Relaxed crystal structures

CaCd4Te5 (I-4m2), relaxed in r2SCAN+rVV10:
{"group": "I-4m2", "cell": {"a": 4.655, "c": 33.484}, "sites": [["Ca", "2a", 0, 0, 0], ["Cd", "4e", 0, 0, 0.202], ["Cd", "4e", 0, 0, 0.3939], ["Te", "2c", 0, 0.5, 0.25], ["Te", "4f", 0, 0.5, 0.0578], ["Te", "4f", 0, 0.5, 0.6541]]}

CaZn4Te5 (I-4m2), relaxed in r2SCAN+rVV10:
{"group": "I-4m2", "cell": {"a": 4.37, "c": 32.201}, "sites": [["Ca", "2a", 0, 0, 0], ["Zn", "4e", 0, 0, 0.2037], ["Zn", "4e", 0, 0, 0.389], ["Te", "2c", 0, 0.5, 0.25], ["Te", "4f", 0, 0.5, 0.0644], ["Te", "4f", 0, 0.5, 0.6574]]}

CdZn4Te5 (I-4m2), relaxed in r2SCAN+rVV10:
{"group": "I-4m2", "cell": {"a": 4.349, "c": 31.003}, "sites": [["Cd", "2a", 0, 0, 0], ["Zn", "4e", 0, 0, 0.2016], ["Zn", "4e", 0, 0, 0.3952], ["Te", "2c", 0, 0.5, 0.25], ["Te", "4f", 0, 0.5, 0.0567], ["Te", "4f", 0, 0.5, 0.6532]]}
